Relaxed structures: I41/amd Sn(100) on Pm-3m TbMg(100)

7 cells of Sn(100) on 9 of TbMg(100), with [013] along [010]; the film is strained by +2.1% and −2.8% in the plane and +0.5% along its normal. The learned potential PET-MAD placed the film on the substrate, for up to three pairs of terminations. DFT then relaxed up to 6 Å on each side of the interface, with the rest of the substrate held and the rest of the film rigid, and the same atoms of each slab alone.

The interface (Mg36Sn56Tb36), relaxed in r2SCAN+rVV10:
128
Lattice="-11.3655 0 0 -3.7885 -11.3655 0 0 0 38.4" pbc="T T F"
Mg -13.26 -9.472 6.842
Mg -9.472 -9.472 6.842
Mg -5.683 -9.472 6.842
Mg -9.472 -5.683 6.842
Mg -5.683 -5.683 6.842
Mg -1.895 -5.683 6.842
Mg -9.472 -1.895 6.842
Mg -5.683 -1.895 6.842
Mg -1.895 -1.895 6.842
Tb -11.368 -7.577 8.796
Tb -7.579 -7.577 8.796
Tb -3.791 -7.577 8.796
Tb -11.368 -3.789 8.796
Tb -7.579 -3.789 8.796
Tb -3.791 -3.789 8.796
Tb -7.579 0 8.796
Tb -3.791 0 8.796
Tb -0.002 0 8.796
Mg -13.258 -9.472 10.712
Mg -9.47 -9.472 10.712
Mg -5.681 -9.472 10.712
Mg -13.258 -5.683 10.712
Mg -9.47 -5.683 10.712
Mg -5.681 -5.683 10.712
Mg -9.47 -1.895 10.712
Mg -5.681 -1.895 10.712
Mg -1.893 -1.895 10.712
Tb -11.366 -7.577 12.592
Tb -7.577 -7.577 12.592
Tb -3.788 -7.577 12.592
Tb -11.366 -3.789 12.592
Tb -7.577 -3.789 12.592
Tb -3.788 -3.789 12.592
Tb -7.577 0 12.592
Tb -3.789 0 12.592
Tb 0 0 12.592
Mg -13.26 -9.471 14.487
Mg -9.471 -9.471 14.487
Mg -5.683 -9.471 14.487
Mg -9.471 -5.683 14.487
Mg -5.683 -5.683 14.487
Mg -1.894 -5.683 14.487
Mg -9.471 -1.894 14.487
Mg -5.683 -1.894 14.487
Mg -1.894 -1.894 14.487
Tb -11.328 -7.575 16.32
Tb -7.606 -7.602 16.321
Tb -7.585 -3.736 16.322
Tb -7.593 -0.015 16.349
Tb -15.052 -11.362 16.383
Tb -3.792 -7.571 16.366
Tb -3.816 -3.838 16.404
Tb -11.316 -3.727 16.412
Tb -3.913 -0.057 16.412
Mg -5.765 -9.61 18.016
Mg -1.924 -1.853 18.137
Mg -13.1 -5.704 18.2
Mg -9.435 -5.667 18.202
Mg -5.947 -5.652 18.211
Mg -9.534 -9.507 18.3
Mg -12.977 -9.364 18.404
Mg -9.306 -1.882 18.509
Mg -5.889 -1.909 18.513
Tb -3.919 -7.53 19.791
Tb -3.788 -11.162 20.003
Tb -3.893 -3.988 19.995
Tb -7.412 -7.987 20.107
Tb -11.848 -3.485 20.416
Tb -11.02 -7.131 20.514
Tb -3.411 -0.295 20.498
Tb -7.904 -4.271 20.634
Tb -11.059 -10.941 20.782
Sn -13.435 -9.068 21.522
Sn -9.479 -1.815 21.593
Sn -5.733 -2.046 21.673
Sn -5.522 -6.017 21.885
Sn -2.259 -5.874 22.085
Sn -5.3 -9.294 22.224
Sn -8.554 -9.826 22.574
Sn -8.401 -6.72 22.776
Sn -3.024 -2.901 22.834
Sn -0.879 -0.983 22.771
Sn -10.614 -4.766 22.864
Sn -11.114 -8.542 23.238
Sn -7.036 -3.845 23.622
Sn -12.344 -11.303 23.668
Sn -2.916 -6.423 24.899
Sn -5.121 -8.659 25.084
Sn -4.326 -2.242 25.513
Sn -8.908 -9.654 25.592
Sn -7.672 -6.959 25.645
Sn -11.291 -1.526 25.561
Sn -10.405 -5.433 25.72
Sn -5.364 -5.023 25.736
Sn -14.035 -10.143 25.75
Sn -6.375 -11.236 25.947
Sn -11.965 -8.009 25.943
Sn -1.681 -3.899 25.888
Sn -8.685 -3.026 25.942
Sn -6.84 -0.694 25.932
Sn -8.072 -10.205 28.662
Sn -14.467 -9.813 28.659
Sn -10.778 -8.582 28.662
Sn -5.807 -8.189 28.659
Sn -13.484 -6.958 28.662
Sn -8.513 -6.566 28.659
Sn -4.824 -5.334 28.662
Sn -11.219 -4.942 28.659
Sn -7.53 -3.711 28.662
Sn -2.56 -3.318 28.659
Sn -10.236 -2.087 28.662
Sn -5.266 -1.695 28.659
Sn -1.577 -0.463 28.662
Sn -7.972 -0.071 28.659
Sn -13.784 -10.185 31.552
Sn -8.752 -9.848 31.559
Sn -5.124 -8.562 31.552
Sn -11.458 -8.225 31.559
Sn -7.83 -6.938 31.552
Sn -2.798 -6.601 31.559
Sn -10.536 -5.314 31.552
Sn -5.504 -4.978 31.559
Sn -1.877 -3.691 31.552
Sn -8.21 -3.354 31.559
Sn -4.583 -2.067 31.552
Sn -10.917 -1.73 31.559
Sn -7.289 -0.443 31.552
Sn -2.257 -0.106 31.559

The strained slab of I41/amd Sn(100) alone (Sn56), relaxed in r2SCAN+rVV10:
56
Lattice="-11.3655 0 0 -3.7885 -11.3655 0 0 0 22.4" pbc="T T F"
Sn -12.16 -11.193 7.021
Sn -7.797 -10.413 6.969
Sn -3.502 -9.569 7.023
Sn -10.503 -8.789 6.968
Sn -6.208 -7.945 7.021
Sn -13.209 -7.166 6.968
Sn -8.913 -6.322 7.02
Sn -4.55 -5.542 6.969
Sn -11.619 -4.699 7.022
Sn -7.256 -3.918 6.969
Sn -2.96 -3.075 7.022
Sn -9.963 -2.294 6.966
Sn -5.666 -1.451 7.02
Sn -1.302 -0.671 6.967
Sn -13.701 -10.274 9.714
Sn -8.867 -9.77 9.699
Sn -5.042 -8.65 9.714
Sn -11.573 -8.146 9.698
Sn -7.748 -7.026 9.713
Sn -2.913 -6.522 9.698
Sn -10.454 -5.403 9.714
Sn -5.62 -4.899 9.699
Sn -1.794 -3.779 9.714
Sn -8.326 -3.275 9.699
Sn -4.501 -2.155 9.713
Sn -11.031 -1.652 9.697
Sn -7.206 -0.532 9.713
Sn -2.372 -0.028 9.698
Sn -8.106 -10.21 12.637
Sn -14.501 -9.818 12.634
Sn -10.812 -8.586 12.637
Sn -5.841 -8.194 12.634
Sn -13.518 -6.963 12.637
Sn -8.547 -6.57 12.634
Sn -4.858 -5.339 12.637
Sn -11.253 -4.947 12.634
Sn -7.564 -3.715 12.637
Sn -2.594 -3.323 12.634
Sn -10.271 -2.092 12.637
Sn -5.3 -1.699 12.634
Sn -1.611 -0.468 12.637
Sn -8.006 -0.076 12.634
Sn -13.818 -10.19 15.527
Sn -8.786 -9.853 15.534
Sn -5.158 -8.566 15.527
Sn -11.492 -8.229 15.534
Sn -7.864 -6.942 15.527
Sn -2.832 -6.606 15.534
Sn -10.57 -5.319 15.527
Sn -5.539 -4.982 15.534
Sn -1.911 -3.695 15.527
Sn -8.245 -3.358 15.534
Sn -4.617 -2.072 15.527
Sn -10.951 -1.735 15.534
Sn -7.323 -0.448 15.527
Sn -2.291 -0.111 15.534

The interface (Mg36Sn56Tb36), relaxed in r2SCAN+rVV10:
128
Lattice="-11.3655 0 0 -3.7885 -11.3655 0 0 0 38.4" pbc="T T F"
Tb -11.368 -11.364 7.011
Tb -7.58 -11.364 7.011
Tb -3.791 -11.364 7.011
Tb -11.368 -7.575 7.011
Tb -7.58 -7.575 7.011
Tb -3.791 -7.575 7.011
Tb -11.368 -3.787 7.011
Tb -7.58 -3.787 7.011
Tb -3.791 -3.787 7.011
Mg -13.26 -9.469 8.85
Mg -9.472 -9.469 8.85
Mg -5.683 -9.469 8.85
Mg -9.472 -5.68 8.85
Mg -5.683 -5.68 8.85
Mg -1.895 -5.68 8.85
Mg -9.472 -1.892 8.85
Mg -5.683 -1.892 8.85
Mg -1.895 -1.892 8.85
Tb -11.369 -11.363 10.753
Tb -7.581 -11.363 10.753
Tb -3.792 -11.363 10.753
Tb -11.369 -7.574 10.753
Tb -7.581 -7.574 10.753
Tb -3.792 -7.574 10.753
Tb -11.369 -3.786 10.753
Tb -7.581 -3.786 10.753
Tb -3.792 -3.786 10.753
Mg -13.26 -9.471 12.654
Mg -9.471 -9.471 12.654
Mg -5.683 -9.471 12.654
Mg -9.471 -5.683 12.654
Mg -5.683 -5.683 12.654
Mg -1.894 -5.683 12.654
Mg -9.471 -1.894 12.654
Mg -5.683 -1.894 12.654
Mg -1.894 -1.894 12.654
Tb -11.366 -7.577 14.548
Tb -7.577 -7.577 14.548
Tb -3.788 -7.577 14.548
Tb -11.366 -3.789 14.548
Tb -7.577 -3.789 14.548
Tb -3.788 -3.789 14.548
Tb -7.577 0 14.548
Tb -3.789 0 14.548
Tb 0 0 14.548
Mg -9.478 -9.41 16.349
Mg -1.861 -1.939 16.291
Mg -9.448 -5.754 16.359
Mg -5.717 -1.956 16.405
Mg -9.48 -1.801 16.434
Mg -13.365 -9.58 16.524
Mg -5.611 -9.435 16.452
Mg -5.639 -5.585 16.515
Mg -1.915 -5.641 16.461
Tb -7.609 -11.32 17.963
Tb -3.768 -7.518 18.224
Tb -11.24 -3.881 18.157
Tb -11.327 -11.303 18.327
Tb -11.333 -7.682 18.293
Tb -7.648 -3.746 18.268
Tb -7.625 -7.519 18.386
Tb -3.583 -3.471 18.483
Tb -0.283 -0.348 18.524
Mg -13.582 -9.582 20.108
Mg -13.146 -5.664 20.091
Mg -5.647 -9.417 20.18
Mg -5.521 -5.516 20.187
Mg -8.904 -9.824 20.443
Mg -9.371 -1.812 20.351
Mg -5.819 -1.787 20.36
Mg -9.924 -5.827 20.644
Mg -2.887 -0.855 20.811
Sn -12.2 -2.934 20.933
Sn -7.708 -4.008 21.438
Sn -3.675 -7.371 21.48
Sn -11.398 -10.854 21.555
Sn -7.395 -7.427 21.743
Sn -3.723 -3.653 21.761
Sn -0.175 -0.048 21.882
Sn -10.094 -8.398 22.811
Sn -12.319 -6.492 22.768
Sn -6.536 -10.135 23.05
Sn -10.472 -4.06 23.149
Sn -4.763 -0.968 23.11
Sn -13.64 -9.304 23.26
Sn -8.355 -1.816 23.343
Sn -6.493 -6.623 24.511
Sn -4.29 -4.425 24.555
Sn -4.067 -8.098 25.507
Sn -13.237 -6.05 25.619
Sn -8.867 -5.059 25.648
Sn -11.959 -3.363 25.643
Sn -6.726 -2.946 25.588
Sn -3.135 -1.781 25.582
Sn -4.973 -10.911 25.654
Sn -12.246 -9.957 25.724
Sn -7.716 -9.187 25.708
Sn -10.409 -7.606 25.67
Sn -9.975 -1.139 25.737
Sn -5.899 -0.077 25.666
Sn -10.436 -11.08 28.504
Sn -6.747 -9.849 28.507
Sn -13.142 -9.457 28.504
Sn -9.453 -8.225 28.507
Sn -4.483 -7.833 28.504
Sn -12.159 -6.602 28.507
Sn -7.189 -6.209 28.504
Sn -3.5 -4.978 28.507
Sn -9.895 -4.586 28.504
Sn -6.206 -3.354 28.507
Sn -1.236 -2.962 28.504
Sn -8.912 -1.731 28.507
Sn -3.942 -1.338 28.504
Sn -0.253 -0.107 28.507
Sn -4.721 -11.116 31.404
Sn -12.459 -9.829 31.398
Sn -7.427 -9.492 31.404
Sn -3.8 -8.205 31.398
Sn -10.133 -7.869 31.404
Sn -6.506 -6.582 31.398
Sn -12.839 -6.245 31.404
Sn -9.212 -4.958 31.398
Sn -4.18 -4.621 31.404
Sn -11.918 -3.334 31.398
Sn -6.886 -2.998 31.404
Sn -3.259 -1.711 31.398
Sn -9.592 -1.374 31.404
Sn -5.965 -0.087 31.398
